Relaxed structures: HMnOI

Biaxial strain was applied to HMnOI in the (010) plane. Positive strain is tensile. Indices refer to the conventional cell of the ordered crystal (Cmc21). The atoms and the rest of the lattice relaxed, so that the only stress is the imposed one.

HMnOI (Pmc21), spin-polarized, relaxed in r2SCAN (VASP):
{"group": "Pmc2_1", "cell": {"a": 3.766, "b": 6.525, "c": 11.043}, "sites": [["H", "2a", 0, 0.0005, 0.6627], ["H", "2b", 0.5, 0.499, 0.1627], ["I", "2a", 0, 0.3319, 0.3363], ["I", "2b", 0.5, 0.1677, 0.8362], ["Mn", "2a", 0, 0.3314, 0.0175], ["Mn", "2b", 0.5, 0.1686, 0.5179], ["O", "2a", 0, 0.0009, 0.5744], ["O", "2b", 0.5, 0.4989, 0.0744]]}

HMnOI (started in Pmc21), spin-polarized, relaxed in PBEsol (VASP):
{"group": "Cmc2_1", "cell": {"a": 3.704, "b": 6.413, "c": 10.737}, "sites": [["H", "4a", 0, 0.0022, 0.1656], ["I", "4a", 0, 0.3287, 0.3329], ["Mn", "4a", 0, 0.3328, 0.0193], ["O", "4a", 0, 0.0014, 0.0733]]}

HMnOI (Pmc21), -1% biaxial strain in the (010) plane, spin-polarized, relaxed in r2SCAN (VASP):
{"group": "Cmc2_1", "cell": {"a": 3.728, "b": 6.567, "c": 10.928}, "sites": [["H", "4a", 0, 0.0005, 0.1635], ["I", "4a", 0, 0.33, 0.3346], ["Mn", "4a", 0, 0.3314, 0.0186], ["O", "4a", 0, 0.0004, 0.5743]]}

HMnOI (Pmc21), -1% biaxial strain in the (010) plane, spin-polarized, relaxed in PBEsol (VASP):
{"group": "Cmc2_1", "cell": {"a": 3.667, "b": 6.46, "c": 10.63}, "sites": [["H", "4a", 0, 0.0039, 0.1663], ["I", "4a", 0, 0.3265, 0.3315], ["Mn", "4a", 0, 0.3329, 0.0202], ["O", "4a", 0, 0.0024, 0.0731]]}

HMnOI (Pmc21), -2% biaxial strain in the (010) plane, spin-polarized, relaxed in r2SCAN (VASP):
{"group": "Pmc2_1", "cell": {"a": 3.691, "b": 6.619, "c": 10.818}, "sites": [["H", "2a", 0, 0.0055, 0.1643], ["H", "2b", 0.5, 0.4948, 0.6643], ["I", "2a", 0, 0.3258, 0.3333], ["I", "2b", 0.5, 0.174, 0.8332], ["Mn", "2a", 0, 0.336, 0.0192], ["Mn", "2b", 0.5, 0.164, 0.5194], ["O", "2a", 0, 0.0036, 0.0742], ["O", "2b", 0.5, 0.4966, 0.5742]]}

HMnOI (Pmc21), -2% biaxial strain in the (010) plane, spin-polarized, relaxed in PBEsol (VASP):
{"group": "Pmc2_1", "cell": {"a": 3.63, "b": 6.512, "c": 10.523}, "sites": [["H", "2a", 0, 0.0057, 0.167], ["H", "2b", 0.5, 0.4941, 0.667], ["I", "2a", 0, 0.3237, 0.33], ["I", "2b", 0.5, 0.1759, 0.8302], ["Mn", "2a", 0, 0.333, 0.021], ["Mn", "2b", 0.5, 0.167, 0.521], ["O", "2a", 0, 0.0034, 0.0728], ["O", "2b", 0.5, 0.4965, 0.5728]]}

HMnOI (Pmc21), -3% biaxial strain in the (010) plane, spin-polarized, relaxed in r2SCAN (VASP):
{"group": "Pmc2_1", "cell": {"a": 3.653, "b": 6.667, "c": 10.707}, "sites": [["H", "2a", 0, 0.0059, 0.1651], ["H", "2b", 0.5, 0.494, 0.6648], ["I", "2a", 0, 0.3244, 0.3318], ["I", "2b", 0.5, 0.1761, 0.8317], ["Mn", "2a", 0, 0.3347, 0.0203], ["Mn", "2b", 0.5, 0.1652, 0.5203], ["O", "2a", 0, 0.0038, 0.0741], ["O", "2b", 0.5, 0.4961, 0.5738]]}

HMnOI (Pmc21), -3% biaxial strain in the (010) plane, spin-polarized, relaxed in PBEsol (VASP):
{"group": "Pmc2_1", "cell": {"a": 3.593, "b": 6.563, "c": 10.416}, "sites": [["H", "2a", 0, 0.0076, 0.1676], ["H", "2b", 0.5, 0.4924, 0.6677], ["I", "2a", 0, 0.3222, 0.3289], ["I", "2b", 0.5, 0.178, 0.8289], ["Mn", "2a", 0, 0.3332, 0.022], ["Mn", "2b", 0.5, 0.1668, 0.522], ["O", "2a", 0, 0.005, 0.0724], ["O", "2b", 0.5, 0.495, 0.5725]]}

HMnOI (Pmc21), -3% biaxial strain in the (010) plane, other dimensions held, spin-polarized, relaxed in r2SCAN (VASP):
{"group": "Cmc2_1", "cell": {"a": 3.653, "b": 6.526, "c": 10.707}, "sites": [["H", "4a", 0, 0.0036, 0.1655], ["I", "4a", 0, 0.3275, 0.3311], ["Mn", "4a", 0, 0.3326, 0.02], ["O", "4a", 0, 0.0021, 0.0744]]}

HMnOI (Pmc21), -3% biaxial strain in the (010) plane, other dimensions held, spin-polarized, relaxed in PBEsol (VASP):
{"group": "Pmc2_1", "cell": {"a": 3.593, "b": 6.413, "c": 10.416}, "sites": [["H", "2a", 0, 0.0057, 0.1683], ["H", "2b", 0.5, 0.4944, 0.6683], ["I", "2a", 0, 0.3249, 0.3282], ["I", "2b", 0.5, 0.1751, 0.8282], ["Mn", "2a", 0, 0.3323, 0.0213], ["Mn", "2b", 0.5, 0.1677, 0.5214], ["O", "2a", 0, 0.0037, 0.0731], ["O", "2b", 0.5, 0.4964, 0.5731]]}
